Relaxed surfaces of PdTeBi (P3m1)

Miller indices refer to the conventional cell with roughly a = 4.2 Å, c = 5.0 Å. A slab's termination, or an adsorbate's site, needn't be the most stable one. Unless it was free, the lattice is the bulk crystal's, which may come from another functional.

A (0001) slab (2 Bi, 2 Pd and 2 Te atoms), relaxed in RPBE with the first 3 atoms held:
6
Lattice="4.2559 0 0 -2.128 3.6857 0 0 0 22.3706" pbc="T T F"
Bi 2.128 1.229 6.011
Pd 0 0 7.368
Te 0 2.457 8.601
Bi 2.128 1.229 11.269
Pd 0 0 12.669
Te 0 2.457 13.795

A (0001) slab with O added as an adsorbate (6 Bi, 1 O, 6 Pd and 6 Te atoms), relaxed in RPBE with the first 9 atoms held:
19
Lattice="0 7.3714 0 -6.3839 3.6857 0 0 0 22.3706" pbc="T T F"
Te -4.256 2.457 6.076
Te 0 2.457 6.076
Te -2.128 6.143 6.076
Pd 0 0 7.202
Pd -2.128 3.686 7.202
Pd -4.256 7.371 7.202
Bi -2.128 1.229 8.601
Bi -4.256 4.914 8.601
Bi 0 4.914 8.601
Te -2.121 6.147 11.119
Te -4.256 2.46 11.419
Te -6.381 6.142 11.419
Pd -2.125 3.79 12.434
Pd -4.164 7.322 12.434
Pd -0.085 7.322 12.448
Bi -3.915 5.111 14.057
Bi -0.348 5.113 14.069
Bi -2.13 8.199 14.069
O -2.133 6.14 15.092

A (0001) slab (6 Bi, 6 Pd and 6 Te atoms), relaxed in RPBE with the first 9 atoms held:
18
Lattice="0 7.3714 0 -6.3839 3.6857 0 0 0 22.3706" pbc="T T F"
Te -4.256 2.457 6.076
Te 0 2.457 6.076
Te -2.128 6.143 6.076
Pd 0 0 7.202
Pd -2.128 3.686 7.202
Pd -4.256 7.371 7.202
Bi -2.128 1.229 8.601
Bi -4.256 4.914 8.601
Bi 0 4.914 8.601
Te -0.02 2.446 11.41
Te -2.148 6.132 11.41
Te -4.276 9.817 11.41
Pd -2.147 3.677 12.61
Pd -4.273 7.359 12.61
Pd -0.021 7.359 12.611
Bi -4.277 4.902 13.974
Bi -0.017 4.902 13.975
Bi -2.147 8.591 13.975

A (0001) slab with OH added as an adsorbate (6 Bi, 1 H, 1 O, 6 Pd and 6 Te atoms), relaxed in RPBE with the first 9 atoms held:
20
Lattice="0 7.3714 0 -6.3839 3.6857 0 0 0 22.3706" pbc="T T F"
Te -4.256 2.457 6.076
Te 0 2.457 6.076
Te -2.128 6.143 6.076
Pd 0 0 7.202
Pd -2.128 3.686 7.202
Pd -4.256 7.371 7.202
Bi -2.128 1.229 8.601
Bi -4.256 4.914 8.601
Bi 0 4.914 8.601
Te -0.04 2.477 11.324
Te -2.183 6.148 11.338
Te -4.291 9.837 11.323
Pd -0.076 7.361 12.547
Pd -2.136 3.667 12.573
Pd -4.305 7.427 12.575
Bi -4.341 4.896 13.912
Bi -0.048 4.933 13.915
Bi -2.164 8.601 13.915
O -4.678 4.671 16.063
H -3.957 5.081 16.572

A (0001) slab with OH added as an adsorbate (6 Bi, 1 H, 1 O, 6 Pd and 6 Te atoms), relaxed in RPBE with the first 9 atoms held:
20
Lattice="0 7.3714 0 -6.3839 3.6857 0 0 0 22.3706" pbc="T T F"
Te -4.256 2.457 6.076
Te 0 2.457 6.076
Te -2.128 6.143 6.076
Pd 0 0 7.202
Pd -2.128 3.686 7.202
Pd -4.256 7.371 7.202
Bi -2.128 1.229 8.601
Bi -4.256 4.914 8.601
Bi 0 4.914 8.601
Te 0 1.987 11.323
Te -2.219 5.663 11.471
Te -4.165 9.349 11.471
Pd 0 6.928 12.489
Pd -2.053 3.239 12.634
Pd -4.331 6.924 12.634
Bi -4.475 4.547 14.039
Bi 0 4.553 13.951
Bi -1.909 8.233 14.039
O 0 1.171 15.555
H 0 2.017 16.037

A (0001) slab with OH added as an adsorbate (6 Bi, 1 H, 1 O, 6 Pd and 6 Te atoms), relaxed in RPBE with the first 9 atoms held:
20
Lattice="0 7.3714 0 -6.3839 3.6857 0 0 0 22.3706" pbc="T T F"
Te -4.256 2.457 6.076
Te 0 2.457 6.076
Te -2.128 6.143 6.076
Pd 0 0 7.202
Pd -2.128 3.686 7.202
Pd -4.256 7.371 7.202
Bi -2.128 1.229 8.601
Bi -4.256 4.914 8.601
Bi 0 4.914 8.601
Te -3.906 2.659 11.263
Te -5.985 6.284 11.435
Te -1.806 6.418 11.435
Pd -1.806 3.872 12.449
Pd -6.016 3.819 12.591
Pd -3.956 7.623 12.591
Bi -6.107 8.76 13.915
Bi -1.981 1.562 14.002
Bi -3.894 4.874 14.002
O -3.468 2.912 15.471
H -2.971 3.199 16.258
